Relaxed point defects in Zn2CuGaTe4 (I-4)

Each is one defect in a periodic cell, named by the atoms that it adds and removes. Nearby atoms may have rearranged, and its site needn't be the most stable one. Unless it was free, the lattice is the bulk crystal's, which may come from another functional.

Zn in place of one Ga atom (Cu12Ga11Te48Zn25, charge -1), relaxed in r2SCAN+rVV10:
96
Lattice="-9.0518 -9.0518 -6.0386 9.0518 -9.0518 -6.0386 6.0345 -6.0345 12.0773" pbc="T T T"
Zn 0.004 -18.102 -12.07
Zn 0.001 -15.088 -9.047
Te 1.479 -16.629 -7.495
Te -1.478 -13.544 -7.497
Te 4.57 -13.545 -7.516
Zn 3.017 -21.113 -6.028
Zn 3.004 -15.048 -6.024
Cu -6.03 -12.065 -6.039
Cu 0.016 -12.069 -6.038
Cu 6.039 -12.066 -6.037
Zn -3.005 -9.055 -6.034
Zn 3.014 -9.055 -6.028
Te -1.467 -16.628 -4.573
Te 4.553 -16.626 -4.573
Te 1.465 -13.556 -4.568
Te 7.511 -13.557 -4.569
Te -7.501 -10.585 -4.567
Te -1.476 -10.601 -4.568
Te 4.564 -10.59 -4.565
Te -4.559 -7.515 -4.574
Te 1.467 -7.514 -4.563
Te 7.511 -7.511 -4.566
Zn 2.993 -12.095 -3.052
Zn 2.994 -18.084 -2.989
Zn -0.004 -15.097 -3.025
Ga 6.022 -15.094 -3.022
Zn -3.004 -12.1 -2.985
Zn 9.06 -12.072 -3.023
Ga 0.005 -9.072 -3.019
Ga 6.032 -9.053 -3.021
Ga -6.036 -9.04 -3.009
Zn -3.011 -6.039 -3.025
Zn 3.027 -6.036 -3.018
Te 4.502 -19.648 -1.467
Te 7.575 -16.554 -1.462
Te 1.539 -16.55 -1.473
Te -1.537 -13.626 -1.474
Te 4.49 -13.618 -1.471
Te -4.502 -10.524 -1.471
Te 1.542 -10.536 -1.467
Te 7.573 -10.537 -1.484
Te -1.535 -7.588 -1.473
Te 4.497 -7.58 -1.474
Te 1.538 -4.495 -1.466
Cu 3.016 -21.116 0.004
Zn 0.041 -18.083 -0.023
Zn 6.036 -18.1 0.005
Cu -3.019 -15.071 0.003
Cu 3.021 -15.099 0.003
Cu 9.058 -15.078 0.003
Zn -0.04 -12.083 -0.026
Zn 6.027 -12.074 -0.014
Cu -3.021 -9.052 0.004
Cu 3.019 -9.055 -0.006
Cu 9.034 -9.059 -0.005
Zn 6.055 -6.068 0.017
Zn -0.002 -6.044 -0.002
Te 1.543 -19.642 1.478
Te 7.582 -19.642 1.473
Te 4.5 -16.563 1.48
Te 10.536 -16.557 1.474
Te -4.493 -13.604 1.48
Te 1.534 -13.611 1.457
Te 7.578 -13.599 1.467
Te -1.539 -10.524 1.477
Te 4.482 -10.544 1.467
Te 10.524 -10.525 1.47
Te 1.549 -7.575 1.471
Te 4.498 -4.496 1.461
Ga 3.027 -18.11 3.023
Ga 9.063 -18.102 3.021
Zn -0.004 -15.1 3.005
Zn 6.044 -15.088 3.018
Zn 12.072 -15.068 3.034
Ga -3.014 -12.064 3.023
Ga 3.006 -12.083 3.006
Ga 9.043 -12.053 3.018
Zn -0.001 -9.049 3.024
Zn 6.056 -9.042 2.971
Ga 3.036 -6.037 3.014
Te 1.484 -16.627 4.566
Te 7.521 -16.626 4.567
Te -1.474 -13.55 4.567
Te 4.556 -13.544 4.564
Te 10.577 -13.536 4.577
Te 1.485 -10.595 4.571
Te 7.514 -10.584 4.57
Te 4.57 -7.514 4.564
Te 1.491 -4.563 4.566
Cu 0.002 -12.07 6.036
Cu 6.041 -12.068 6.03
Zn 3.025 -9.04 6.029
Te 4.564 -10.591 7.501
Te 7.508 -7.522 7.494
Ga 6.044 -9.053 9.05
Te 4.504 -7.579 10.608
